Relaxed structures: P63/mmc Os(10-10) on Im-3m W(110)

3 cells of Os(10-10) on 5 of W(110), with [1-210] along [1-1-1]; the film is strained by +3.5% and −3.5% in the plane and +0.1% along its normal. The learned potential PET-MAD placed the film on the substrate, for up to three pairs of terminations. DFT then relaxed up to 6 Å on each side of the interface, with the rest of the substrate held and the rest of the film rigid, and the same atoms of each slab alone.

The interface (Os30W30), relaxed in r2SCAN+rVV10:
60
Lattice="2.7356 0 0 0.9119 12.8959 0 0 0 38.4" pbc="T T F"
W 0.913 1.292 7.592
W 2.737 3.871 7.592
W 1.825 6.451 7.592
W 0.913 9.03 7.592
W 2.737 11.609 7.592
W 0.001 0.001 9.743
W 1.825 2.58 9.743
W 0.913 5.16 9.743
W 2.737 7.739 9.743
W 1.825 10.318 9.743
W 0.912 1.29 11.971
W 2.736 3.869 11.971
W 1.824 6.448 11.971
W 0.912 9.027 11.971
W 2.736 11.606 11.971
W 2.732 -0.001 14.213
W 1.826 2.581 14.212
W 0.925 5.146 14.2
W 2.735 7.738 14.187
W 1.811 10.33 14.2
W 0.911 1.29 16.416
W 1.843 6.429 16.392
W 0.893 9.047 16.392
W 2.786 3.881 16.478
W 2.685 11.595 16.479
W 2.736 7.738 18.469
W 2.605 0.016 18.655
W 1.953 2.565 18.655
W 1.005 5.24 18.811
W 1.73 10.236 18.814
Os 1.367 7.742 20.681
Os 0.984 3.465 20.793
Os 1.75 12.016 20.793
Os 2.279 1.293 21.455
Os 2.522 5.61 21.483
Os 2.948 9.872 21.484
Os 2.382 3.434 23.077
Os 2.735 7.741 23.072
Os 3.089 12.048 23.077
Os 0.912 1.293 23.834
Os 1.191 5.597 23.862
Os 1.544 9.885 23.862
Os 1.05 3.437 25.431
Os 1.368 7.741 25.419
Os 1.685 12.046 25.432
Os 2.279 1.293 26.232
Os 2.583 5.592 26.232
Os 2.887 9.89 26.232
Os 2.432 3.443 27.822
Os 2.735 7.741 27.822
Os 3.039 12.04 27.822
Os 0.913 1.293 28.618
Os 1.216 5.592 28.618
Os 1.52 9.89 28.618
Os 1.065 3.444 30.169
Os 1.369 7.743 30.169
Os 1.673 12.041 30.169
Os 2.282 1.295 30.843
Os 2.586 5.594 30.843
Os 2.89 9.893 30.843

The strained slab of P63/mmc Os(10-10) alone (Os30), relaxed in r2SCAN+rVV10:
30
Lattice="2.7356 0 0 0.9119 12.8959 0 0 0 23.04" pbc="T T F"
Os 1.064 3.445 6.501
Os 1.368 7.744 6.501
Os 1.672 12.043 6.501
Os 2.28 1.296 7.181
Os 2.584 5.595 7.181
Os 2.888 9.893 7.181
Os 2.432 3.445 8.743
Os 2.736 7.744 8.743
Os 3.041 12.043 8.743
Os 0.912 1.296 9.547
Os 1.216 5.594 9.547
Os 1.52 9.893 9.547
Os 1.064 3.445 11.118
Os 1.368 7.744 11.118
Os 1.672 12.042 11.118
Os 2.279 1.295 11.913
Os 2.583 5.594 11.913
Os 2.887 9.893 11.913
Os 2.432 3.445 13.504
Os 2.736 7.744 13.504
Os 3.04 12.043 13.504
Os 0.913 1.295 14.3
Os 1.217 5.594 14.3
Os 1.521 9.893 14.3
Os 1.066 3.446 15.85
Os 1.37 7.745 15.85
Os 1.674 12.044 15.85
Os 2.282 1.298 16.525
Os 2.586 5.596 16.525
Os 2.89 9.895 16.525
